Relaxed structures: Cu(001) on SiO2(110) (rutile structure)

The metal film is strained to fit the substrate, and the learned potential PET-MAD placed it. DFT then relaxed the substrate's upper half and the film's two nearest planes, with the rest of the film rigid.

The substrate's slab alone (60 O and 30 Si atoms), relaxed in r2SCAN+rVV10:
90
Lattice="-5.9049 -5.3358 0 5.9049 -8.0037 0 0 0 26.8133" pbc="T T F"
O -2.952 -8.007 5.5
O 2.952 -8.007 5.5
O -2.952 -5.339 5.5
O 2.953 -5.339 5.5
O -2.952 -2.671 5.5
O 1.089 -12.008 6.539
O -1.088 -9.34 6.537
O 1.089 -9.34 6.539
Si 2.953 -9.341 6.499
O -4.816 -6.672 6.539
Si -2.952 -6.673 6.499
O -1.088 -6.672 6.537
O 1.089 -6.672 6.539
Si 2.953 -6.673 6.499
O 4.817 -6.672 6.537
Si -2.952 -4.005 6.499
O -1.088 -4.004 6.537
O 1.089 -4.004 6.539
Si 2.953 -4.005 6.499
O -1.088 -1.336 6.537
Si 0.001 -10.674 6.781
Si 0 -8.006 6.781
Si 0.001 -5.338 6.781
Si 0 -2.67 6.781
Si 0.001 -0.002 6.781
O -2.952 -8.005 7.809
O 2.953 -8.005 7.809
O -2.952 -5.337 7.809
O 2.953 -5.337 7.809
O -2.952 -2.669 7.809
O 0 -10.672 8.478
O 0 -8.004 8.478
O 0 -5.336 8.478
O 0 -2.668 8.478
O 0 -0.001 8.478
Si 0 -12.006 9.617
O -1.806 -9.338 9.617
Si 0 -9.338 9.617
O 1.806 -9.338 9.617
O 4.099 -9.338 9.617
Si -2.952 -8.004 9.617
Si 2.952 -8.004 9.617
O -4.099 -6.67 9.617
O -1.806 -6.67 9.617
Si 0 -6.67 9.617
O 1.806 -6.67 9.617
O 4.099 -6.67 9.617
Si -2.953 -5.336 9.617
Si 2.952 -5.336 9.617
O -4.099 -4.002 9.617
O -1.806 -4.002 9.617
Si 0 -4.002 9.617
O 1.806 -4.002 9.617
Si -2.953 -2.668 9.617
Si 0 -1.334 9.617
O 0 -10.672 10.756
O 0 -8.004 10.756
O 0 -5.336 10.756
O 0 -2.668 10.756
O 0 -0.001 10.756
O -2.953 -8.005 11.425
O 2.952 -8.005 11.425
O -2.953 -5.337 11.425
O 2.952 -5.337 11.425
O -2.953 -2.669 11.425
Si 0 -10.673 12.453
Si 0 -8.005 12.453
Si 0 -5.337 12.453
Si 0 -2.67 12.453
Si 0 -0.002 12.453
O 1.089 -12.007 12.696
O -1.089 -9.339 12.696
O 1.089 -9.339 12.696
Si 2.953 -9.34 12.735
O -4.816 -6.671 12.696
Si -2.952 -6.672 12.735
O -1.089 -6.671 12.696
O 1.089 -6.671 12.696
Si 2.952 -6.672 12.735
O 4.816 -6.671 12.696
Si -2.952 -4.005 12.735
O -1.089 -4.003 12.696
O 1.089 -4.003 12.696
Si 2.953 -4.005 12.735
O -1.089 -1.336 12.696
O -2.952 -8.007 13.734
O 2.953 -8.007 13.734
O -2.952 -5.339 13.734
O 2.953 -5.339 13.734
O -2.952 -2.671 13.734

The strained film alone (52 Cu atoms), relaxed in r2SCAN+rVV10:
52
Lattice="-5.9049 -5.3358 0 5.9049 -8.0037 0 0 0 26.8133" pbc="T T F"
Cu -0.411 -12.166 15.934
Cu 1.86 -11.14 15.934
Cu -1.319 -9.909 15.934
Cu 0.952 -8.883 15.934
Cu 3.223 -7.856 15.934
Cu -2.228 -7.651 15.934
Cu 0.043 -6.625 15.934
Cu 2.315 -5.599 15.934
Cu -3.136 -5.394 15.934
Cu -0.865 -4.368 15.934
Cu 1.406 -3.341 15.934
Cu -1.774 -2.11 15.934
Cu 0.498 -1.084 15.934
Cu 0.272 -10.524 17.728
Cu 2.543 -9.498 17.728
Cu -2.908 -9.293 17.728
Cu 4.814 -8.472 17.728
Cu -0.637 -8.267 17.728
Cu 1.634 -7.24 17.728
Cu -3.816 -7.035 17.728
Cu 3.905 -6.214 17.728
Cu -1.545 -6.009 17.728
Cu 0.726 -4.983 17.728
Cu -4.725 -4.778 17.728
Cu -2.454 -3.752 17.728
Cu -0.183 -2.726 17.728
Cu -0.409 -12.165 19.587
Cu 1.862 -11.139 19.587
Cu -1.318 -9.908 19.587
Cu 0.953 -8.882 19.587
Cu 3.224 -7.855 19.587
Cu -2.226 -7.65 19.587
Cu 0.045 -6.624 19.587
Cu 2.316 -5.598 19.587
Cu -3.135 -5.393 19.587
Cu -0.864 -4.367 19.587
Cu 1.408 -3.34 19.587
Cu -1.772 -2.109 19.587
Cu 0.499 -1.083 19.587
Cu 0.272 -10.523 21.367
Cu 2.543 -9.497 21.367
Cu -2.908 -9.292 21.367
Cu 4.814 -8.471 21.367
Cu -0.636 -8.266 21.367
Cu 1.635 -7.24 21.367
Cu -3.816 -7.035 21.367
Cu 3.906 -6.214 21.367
Cu -1.545 -6.008 21.367
Cu 0.726 -4.982 21.367
Cu -4.725 -4.777 21.367
Cu -2.453 -3.751 21.367
Cu -0.182 -2.725 21.367
